Relaxed structures: Pm-3m PrCd(100) on P-3m1 SrMg2As2(0001)

8 cells of PrCd(100) on 7 of SrMg2As2(0001), with [001] along [1-100]; the film is strained by +0.1% and −1.0% in the plane and +0.9% along its normal. The learned potential PET-MAD placed the film on the substrate, for up to three pairs of terminations. DFT then relaxed up to 6 Å on each side of the interface, with the rest of the substrate held and the rest of the film rigid, and the same atoms of each slab alone.

The interface (42 As, 24 Cd, 42 Mg, 24 Pr and 21 Sr atoms), relaxed in r2SCAN+rVV10:
153
Lattice="0 7.6245 0 -15.4069 -3.8122 0 0 0 46.08" pbc="T T F"
Mg -13.21 -2.538 7.03
Mg -11.009 1.274 7.03
Mg -6.607 1.274 7.03
Mg -2.205 1.274 7.03
Mg -8.808 5.087 7.03
Mg -4.406 5.087 7.03
Mg -0.004 5.087 7.03
As -11.008 -1.269 7.616
As -6.606 -1.269 7.616
As -13.209 2.544 7.616
As -8.807 2.544 7.616
As -4.405 2.544 7.616
As -0.003 2.544 7.616
As -2.204 6.356 7.616
Sr -13.205 0.004 9.627
Sr -8.803 0.004 9.627
Sr -4.401 0.004 9.627
Sr 0.001 0.004 9.627
Sr -11.004 3.816 9.627
Sr -6.602 3.816 9.627
Sr -2.2 3.816 9.627
As -13.206 -2.542 11.546
As -11.005 1.271 11.546
As -6.603 1.271 11.546
As -2.201 1.271 11.546
As -8.804 5.083 11.546
As -4.402 5.083 11.546
As 0 5.083 11.546
Mg -11.005 -1.271 12.352
Mg -6.603 -1.271 12.352
Mg -13.206 2.542 12.352
Mg -8.804 2.541 12.352
Mg -4.402 2.542 12.352
Mg 0 2.542 12.352
Mg -2.201 6.354 12.352
Mg -13.206 -2.542 14.251
Mg -11.005 1.271 14.251
Mg -6.603 1.271 14.251
Mg -2.201 1.271 14.251
Mg -8.804 5.083 14.251
Mg -4.402 5.083 14.251
Mg 0 5.083 14.251
As -11.005 -1.271 15.057
As -6.603 -1.271 15.057
As -13.206 2.542 15.057
As -8.804 2.541 15.057
As -4.402 2.542 15.057
As 0 2.542 15.057
As -2.201 6.354 15.057
Sr -13.206 0 16.996
Sr -8.804 0 16.996
Sr -4.402 0 16.996
Sr 0 0 16.996
Sr -11.005 3.812 16.996
Sr -6.603 3.812 16.996
Sr -2.201 3.812 16.996
As -13.206 -2.542 18.934
As -11.005 1.271 18.934
As -6.603 1.271 18.934
As -2.201 1.271 18.934
As -8.804 5.083 18.934
As -4.402 5.083 18.934
As 0 5.083 18.934
Mg -11.005 -1.271 19.741
Mg -6.603 -1.271 19.741
Mg -13.206 2.542 19.741
Mg -8.804 2.541 19.741
Mg -4.402 2.542 19.741
Mg 0 2.542 19.741
Mg -2.201 6.354 19.741
Mg -13.206 -2.542 21.639
Mg -11.005 1.271 21.639
Mg -6.603 1.271 21.639
Mg -2.201 1.271 21.639
Mg -8.804 5.083 21.639
Mg -4.402 5.083 21.639
Mg 0 5.083 21.639
As -6.611 -1.275 22.448
As -8.8 2.543 22.448
As -4.402 2.543 22.431
As -0.003 2.542 22.439
As -2.195 6.348 22.445
As -11.008 -1.273 22.467
As -13.199 2.538 22.465
Sr -4.399 -0.001 24.347
Sr -13.268 -0.026 24.366
Sr -8.803 0.019 24.373
Sr -0.004 0.011 24.359
Sr -10.943 3.795 24.374
Sr -6.566 3.825 24.406
Sr -2.228 3.823 24.406
As -2.25 1.289 26.242
As -6.537 1.293 26.258
As -13.323 -2.545 26.418
As -15.348 1.233 26.536
As -10.88 1.282 26.493
As -4.4 5.05 26.459
As -8.861 5.076 26.561
Mg -11.153 -1.289 26.901
Mg -13.088 2.532 26.863
Mg -6.641 -1.165 26.956
Mg -2.147 6.462 26.957
Mg -8.573 2.507 27.232
Mg -4.38 2.489 27.161
Mg -0.186 2.482 27.201
Pr -13.319 0.165 28.998
Pr -10.878 3.893 28.987
Pr -9.418 -0.09 29.134
Pr -14.62 3.838 29.234
Pr -6.414 4.356 29.172
Pr -2.278 4.381 29.175
Pr -6.104 0.645 29.54
Pr -2.529 0.708 29.513
Cd -8.388 2.489 30.997
Cd -0.321 2.546 31.069
Cd -12.001 -1.63 31.233
Cd -4.338 2.7 31.201
Cd -12.055 2.116 31.289
Cd -4.336 5.91 31.262
Cd -8.129 -1.782 31.42
Cd -0.5 5.789 31.403
Pr -13.997 -3.46 33.025
Pr -10.046 0.347 33.051
Pr -2.376 0.35 33.062
Pr -6.263 0.385 33.068
Pr -13.907 0.297 33.215
Pr -10.156 4.121 33.17
Pr -6.297 4.081 33.252
Pr -2.384 4.077 33.267
Cd -12.032 -1.589 35.05
Cd -8.18 -1.589 35.05
Cd -12.032 2.223 35.05
Cd -8.18 2.223 35.05
Cd -4.328 2.223 35.05
Cd -0.476 2.223 35.05
Cd -4.328 6.035 35.05
Cd -0.476 6.035 35.05
Pr -13.961 0.309 37.062
Pr -10.109 0.309 37.062
Pr -6.257 0.309 37.062
Pr -2.405 0.309 37.062
Pr -13.961 4.121 37.062
Pr -10.109 4.121 37.062
Pr -6.257 4.121 37.062
Pr -2.405 4.121 37.062
Cd -12.032 -1.597 38.956
Cd -8.181 -1.598 38.956
Cd -12.032 2.215 38.956
Cd -8.181 2.215 38.956
Cd -4.329 2.215 38.956
Cd -0.477 2.215 38.956
Cd -4.329 6.027 38.956
Cd -0.477 6.027 38.956

The strained slab of Pm-3m PrCd(100) alone (24 Cd and 24 Pr atoms), relaxed in r2SCAN+rVV10:
48
Lattice="0 7.6245 0 -15.4069 -3.8122 0 0 0 23.04" pbc="T T F"
Pr -13.849 0.291 6.812
Pr -9.995 0.292 6.819
Pr -6.143 0.291 6.819
Pr -2.29 0.291 6.825
Pr -13.846 4.103 6.823
Pr -10 4.103 6.828
Pr -6.147 4.103 6.819
Pr -2.295 4.102 6.822
Cd -11.927 -1.607 8.618
Cd -8.068 -1.613 8.614
Cd -11.927 2.189 8.618
Cd -8.067 2.194 8.618
Cd -4.222 2.197 8.618
Cd -0.363 2.202 8.617
Cd -4.222 6.009 8.615
Cd -0.363 6.004 8.615
Pr -13.85 0.291 10.584
Pr -9.995 0.291 10.58
Pr -6.144 0.29 10.582
Pr -2.292 0.29 10.576
Pr -13.848 4.103 10.579
Pr -9.999 4.103 10.576
Pr -6.147 4.103 10.58
Pr -2.295 4.103 10.579
Cd -11.923 -1.615 12.525
Cd -8.072 -1.615 12.525
Cd -11.923 2.197 12.525
Cd -8.072 2.197 12.525
Cd -4.22 2.197 12.525
Cd -0.368 2.197 12.525
Cd -4.22 6.009 12.525
Cd -0.368 6.009 12.525
Pr -13.852 0.283 14.537
Pr -10.001 0.283 14.537
Pr -6.149 0.283 14.537
Pr -2.297 0.283 14.537
Pr -13.852 4.096 14.537
Pr -10.001 4.096 14.537
Pr -6.149 4.096 14.537
Pr -2.297 4.096 14.537
Cd -11.924 -1.623 16.431
Cd -8.072 -1.623 16.431
Cd -11.924 2.189 16.431
Cd -8.072 2.189 16.431
Cd -4.22 2.189 16.431
Cd -0.369 2.189 16.431
Cd -4.22 6.001 16.431
Cd -0.369 6.001 16.431

The interface (42 As, 24 Cd, 42 Mg, 24 Pr and 21 Sr atoms), relaxed in r2SCAN+rVV10:
153
Lattice="0 7.6245 0 -15.4069 -3.8122 0 0 0 44.8" pbc="T T F"
Mg -13.21 -2.538 6.561
Mg -11.009 1.274 6.561
Mg -6.607 1.274 6.561
Mg -2.205 1.274 6.561
Mg -8.808 5.087 6.561
Mg -4.406 5.087 6.561
Mg -0.004 5.087 6.561
As -11.008 -1.269 7.147
As -6.606 -1.269 7.147
As -13.209 2.544 7.147
As -8.807 2.544 7.147
As -4.405 2.544 7.147
As -0.003 2.544 7.147
As -2.204 6.356 7.147
Sr -13.205 0.004 9.158
Sr -8.803 0.004 9.158
Sr -4.401 0.004 9.158
Sr 0.001 0.004 9.158
Sr -11.004 3.816 9.158
Sr -6.602 3.816 9.158
Sr -2.2 3.816 9.158
As -13.206 -2.542 11.077
As -11.005 1.271 11.077
As -6.603 1.271 11.077
As -2.201 1.271 11.077
As -8.804 5.083 11.077
As -4.402 5.083 11.077
As 0 5.083 11.077
Mg -11.005 -1.271 11.883
Mg -6.603 -1.271 11.883
Mg -13.206 2.542 11.883
Mg -8.804 2.541 11.883
Mg -4.402 2.542 11.883
Mg 0 2.542 11.883
Mg -2.201 6.354 11.883
Mg -13.206 -2.542 13.782
Mg -11.005 1.271 13.782
Mg -6.603 1.271 13.782
Mg -2.201 1.271 13.782
Mg -8.804 5.083 13.782
Mg -4.402 5.083 13.782
Mg 0 5.083 13.782
As -11.005 -1.271 14.589
As -6.603 -1.271 14.589
As -13.206 2.542 14.589
As -8.804 2.541 14.589
As -4.402 2.542 14.589
As 0 2.542 14.589
As -2.201 6.354 14.589
Sr -13.206 0 16.527
Sr -8.804 0 16.527
Sr -4.402 0 16.527
Sr 0 0 16.527
Sr -11.005 3.812 16.527
Sr -6.603 3.812 16.527
Sr -2.201 3.812 16.527
As -13.206 -2.542 18.466
As -11.005 1.271 18.466
As -6.603 1.271 18.466
As -2.201 1.271 18.466
As -8.804 5.083 18.466
As -4.402 5.083 18.466
As 0 5.083 18.466
Mg -11.005 -1.271 19.272
Mg -6.603 -1.271 19.272
Mg -13.206 2.542 19.272
Mg -8.804 2.541 19.272
Mg -4.402 2.542 19.272
Mg 0 2.542 19.272
Mg -2.201 6.354 19.272
Mg -13.206 -2.542 21.171
Mg -11.005 1.271 21.171
Mg -6.603 1.271 21.171
Mg -2.201 1.271 21.171
Mg -8.804 5.083 21.171
Mg -4.402 5.083 21.171
Mg 0 5.083 21.171
As -15.403 -1.283 21.975
As -11.002 -1.274 21.976
As -6.598 -1.267 21.984
As -13.211 2.545 21.984
As -8.807 2.538 21.976
As -4.406 2.529 21.975
As -2.201 6.361 21.985
Sr -13.193 -0.032 23.9
Sr -8.78 0.018 23.929
Sr -4.403 0.019 23.938
Sr 0.001 0.019 23.937
Sr -11.031 3.829 23.928
Sr -6.616 3.78 23.899
Sr -2.201 3.774 23.863
As -11.064 1.266 25.729
As -8.746 5.077 25.725
As -4.375 5.059 25.656
As -0.029 5.06 25.655
As -2.201 1.256 26.039
As -13.164 -2.528 26.13
As -6.644 1.283 26.138
Mg -6.477 -1.346 26.731
Mg -13.337 2.471 26.732
Mg -0.007 2.65 26.742
Mg -4.394 2.65 26.74
Mg -2.201 6.269 26.672
Mg -10.827 -1.197 26.758
Mg -8.984 2.618 26.759
Cd -4.122 0.374 28.545
Cd -11.438 1.124 28.504
Cd -8.379 4.934 28.503
Cd -4.173 4.98 28.483
Cd -0.228 4.983 28.483
Cd -0.274 0.374 28.554
Cd -8.191 0.465 28.574
Cd -11.632 4.284 28.581
Pr -13.654 -1.117 30.039
Pr -6.162 2.683 30.023
Pr -2.199 2.687 29.981
Pr -6.161 -1.189 30.588
Pr -13.656 2.621 30.595
Pr -2.207 6.429 30.648
Pr -9.98 -1.067 30.676
Pr -9.832 2.743 30.676
Cd -4.174 0.997 32.328
Cd -0.237 0.996 32.331
Cd -4.178 4.339 32.341
Cd -0.235 4.341 32.345
Cd -11.946 -2.954 32.472
Cd -11.913 0.714 32.539
Cd -7.87 0.855 32.474
Cd -7.899 4.525 32.532
Pr -13.76 -1.131 34.343
Pr -9.908 -1.131 34.343
Pr -6.056 -1.131 34.343
Pr -13.76 2.681 34.343
Pr -9.908 2.681 34.343
Pr -6.056 2.681 34.343
Pr -2.205 2.681 34.343
Pr -2.205 6.494 34.343
Cd -11.832 0.771 36.418
Cd -7.981 0.77 36.418
Cd -4.129 0.771 36.418
Cd -0.277 0.771 36.418
Cd -11.832 4.583 36.418
Cd -7.981 4.583 36.418
Cd -4.129 4.583 36.418
Cd -0.277 4.583 36.418
Pr -13.76 -1.137 38.243
Pr -9.908 -1.137 38.243
Pr -6.056 -1.137 38.243
Pr -13.76 2.675 38.243
Pr -9.908 2.675 38.243
Pr -6.056 2.675 38.243
Pr -2.204 2.675 38.243
Pr -2.204 6.487 38.243

The strained slab of Pm-3m PrCd(100) alone (24 Cd and 24 Pr atoms), relaxed in r2SCAN+rVV10:
48
Lattice="0 7.6245 0 -15.4069 -3.8122 0 0 0 23.04" pbc="T T F"
Cd -11.835 0.644 6.677
Cd -7.984 0.644 6.677
Cd -4.132 0.644 6.677
Cd -0.28 0.644 6.677
Cd -11.835 4.456 6.677
Cd -7.984 4.456 6.677
Cd -4.132 4.456 6.677
Cd -0.28 4.456 6.677
Pr -13.762 -1.262 8.564
Pr -9.91 -1.262 8.564
Pr -6.059 -1.262 8.564
Pr -13.762 2.55 8.564
Pr -9.91 2.55 8.564
Pr -6.059 2.55 8.564
Pr -2.207 2.55 8.564
Pr -2.207 6.362 8.564
Cd -11.836 0.646 10.572
Cd -7.985 0.646 10.572
Cd -4.133 0.646 10.572
Cd -0.281 0.646 10.572
Cd -11.836 4.458 10.572
Cd -7.985 4.458 10.572
Cd -4.133 4.458 10.572
Cd -0.281 4.458 10.572
Pr -13.765 -1.26 12.524
Pr -9.913 -1.26 12.524
Pr -6.061 -1.26 12.524
Pr -13.765 2.553 12.524
Pr -9.913 2.553 12.524
Pr -6.061 2.553 12.524
Pr -2.209 2.553 12.524
Pr -2.209 6.365 12.524
Cd -11.837 0.642 14.598
Cd -7.985 0.642 14.598
Cd -4.133 0.642 14.598
Cd -0.282 0.642 14.598
Cd -11.837 4.454 14.598
Cd -7.985 4.454 14.598
Cd -4.133 4.454 14.598
Cd -0.282 4.454 14.598
Pr -13.764 -1.266 16.423
Pr -9.912 -1.266 16.423
Pr -6.061 -1.266 16.423
Pr -13.764 2.546 16.423
Pr -9.912 2.546 16.423
Pr -6.061 2.546 16.423
Pr -2.209 2.546 16.423
Pr -2.209 6.358 16.423
